Relaxed crystal structures

CeIrZn2 (Cmcm), relaxed in r2SCAN:
{"group": "Cmcm", "cell": {"a": 3.93, "b": 9.291, "c": 8.134}, "sites": [["Ce", "4c", 0, 0.0647, 0.25], ["Ir", "4c", 0, 0.7875, 0.25], ["Zn", "8f", 0, 0.35, 0.0401]]}

CeRhCd2 (Cmcm), relaxed in r2SCAN:
{"group": "Cmcm", "cell": {"a": 4.314, "b": 9.563, "c": 8.598}, "sites": [["Ce", "4c", 0, 0.0526, 0.25], ["Rh", "4c", 0, 0.8084, 0.25], ["Cd", "8f", 0, 0.3502, 0.0378]]}

PrRhCd2 (Cmcm), relaxed in r2SCAN:
{"group": "Cmcm", "cell": {"a": 4.203, "b": 9.997, "c": 8.485}, "sites": [["Pr", "4c", 0, 0.0657, 0.25], ["Rh", "4c", 0, 0.7794, 0.25], ["Cd", "8f", 0, 0.3539, 0.0478]]}

YIrZn2 (Cmcm), relaxed in r2SCAN:
{"group": "Cmcm", "cell": {"a": 4.22, "b": 9.7, "c": 7.018}, "sites": [["Y", "4c", 0, 0.0792, 0.25], ["Ir", "4c", 0, 0.7907, 0.25], ["Zn", "8f", 0, 0.3624, 0.0575]]}

YIrCd2 (Cmcm), relaxed in r2SCAN:
{"group": "Cmcm", "cell": {"a": 4.123, "b": 9.644, "c": 8.625}, "sites": [["Y", "4c", 0, 0.0656, 0.25], ["Ir", "4c", 0, 0.7695, 0.25], ["Cd", "8f", 0, 0.3553, 0.0487]]}

YPdCd2 (Cmcm), relaxed in r2SCAN:
{"group": "Cmcm", "cell": {"a": 4.14, "b": 9.849, "c": 8.444}, "sites": [["Y", "4c", 0, 0.0642, 0.25], ["Pd", "4c", 0, 0.7739, 0.25], ["Cd", "8f", 0, 0.3574, 0.0479]]}

YRhZn2 (Cmcm), relaxed in r2SCAN:
{"group": "Cmcm", "cell": {"a": 4.176, "b": 9.604, "c": 7.095}, "sites": [["Y", "4c", 0, 0.0751, 0.25], ["Rh", "4c", 0, 0.7888, 0.25], ["Zn", "8f", 0, 0.3614, 0.057]]}

CeIrCd2 (Cmcm), relaxed in r2SCAN:
{"group": "Cmcm", "cell": {"a": 4.025, "b": 9.505, "c": 9.123}, "sites": [["Ce", "4c", 0, 0.0628, 0.25], ["Ir", "4c", 0, 0.7811, 0.25], ["Cd", "8f", 0, 0.3537, 0.0394]]}

CeRhZn2 (Cmcm), relaxed in r2SCAN:
{"group": "Cmcm", "cell": {"a": 3.967, "b": 9.239, "c": 8.074}, "sites": [["Ce", "4c", 0, 0.0611, 0.25], ["Rh", "4c", 0, 0.8004, 0.25], ["Zn", "8f", 0, 0.3484, 0.0373]]}
